Relaxed structures: Fm-3m Cu(110) on Cmcm NaAlF4(010)

2 cells of Cu(110) on 1 of NaAlF4(010), with [001] along [100]; the film is strained by +3.3% and +1.0% in the plane and −1.1% along its normal. The learned potential PET-MAD placed the film on the substrate, for up to three pairs of terminations. DFT then relaxed up to 6 Å on each side of the interface, with the rest of the substrate held and the rest of the film rigid, and the same atoms of each slab alone.

The interface (Al6Cu20F24Na6), relaxed in r2SCAN+rVV10:
56
Lattice="3.6063 0 0 0 5.2148 0 0 0 46.08" pbc="T T F"
F 3.605 0.036 6.562
F 3.606 2.583 6.572
Na 1.801 3.917 6.554
Al 3.606 1.304 7.777
F 1.802 1.302 7.871
F 3.604 2.602 9.083
F 0 5.211 9.075
F 1.803 3.912 10.285
Al 0.001 3.911 10.351
F 0 2.666 11.614
F 0 5.156 11.614
Na 1.803 1.304 11.967
Na 0 3.911 13.582
F 1.803 0.059 13.935
F 1.803 2.549 13.935
Al 1.803 1.304 15.199
F 0 1.304 15.262
F 1.803 0 16.466
F 1.803 2.607 16.466
F 0 3.911 17.669
Al 1.803 3.911 17.732
F 1.803 2.666 18.996
F 1.803 5.156 18.996
Na 0 1.304 19.35
Na 1.803 3.911 20.965
F 0 0.059 21.318
F 0 2.549 21.318
F 1.802 1.304 22.645
Al 3.606 1.304 22.579
F 3.606 2.608 23.851
F 0 5.214 23.851
Al 0 3.911 25.133
F 1.804 3.912 25.061
F 3.606 2.645 26.363
F 3.606 5.179 26.362
Na 1.802 1.304 26.57
Cu 3.604 2.626 28.725
Cu 3.604 5.201 28.725
Cu 1.801 1.306 29.803
Cu 1.801 3.914 29.828
Cu 3.604 0.003 31.109
Cu 3.604 2.61 31.109
Cu 1.801 1.307 32.339
Cu 1.801 3.914 32.345
Cu 3.604 0.004 33.569
Cu 3.604 2.61 33.569
Cu 1.801 1.307 34.817
Cu 1.801 3.914 34.817
Cu 3.604 0.004 36.043
Cu 3.604 2.611 36.043
Cu 1.801 1.308 37.261
Cu 1.801 3.915 37.261
Cu 3.603 0.001 38.557
Cu 3.603 2.608 38.557
Cu 1.799 1.303 39.659
Cu 1.799 3.91 39.659

The strained slab of Fm-3m Cu(110) alone (Cu20), relaxed in r2SCAN+rVV10:
20
Lattice="3.6063 0 0 0 5.2148 0 0 0 24" pbc="T T F"
Cu 3.602 -0.001 6.52
Cu 3.602 2.607 6.52
Cu 1.798 1.304 7.611
Cu 1.798 3.911 7.611
Cu 3.602 0 8.913
Cu 3.602 2.608 8.913
Cu 1.799 1.304 10.138
Cu 1.799 3.911 10.138
Cu 3.602 0 11.373
Cu 3.602 2.608 11.373
Cu 1.799 1.304 12.618
Cu 1.799 3.912 12.618
Cu 3.602 0.001 13.843
Cu 3.602 2.608 13.843
Cu 1.799 1.305 15.062
Cu 1.799 3.912 15.062
Cu 3.601 2.605 16.358
Cu 3.601 5.213 16.358
Cu 1.797 1.3 17.46
Cu 1.797 3.907 17.46
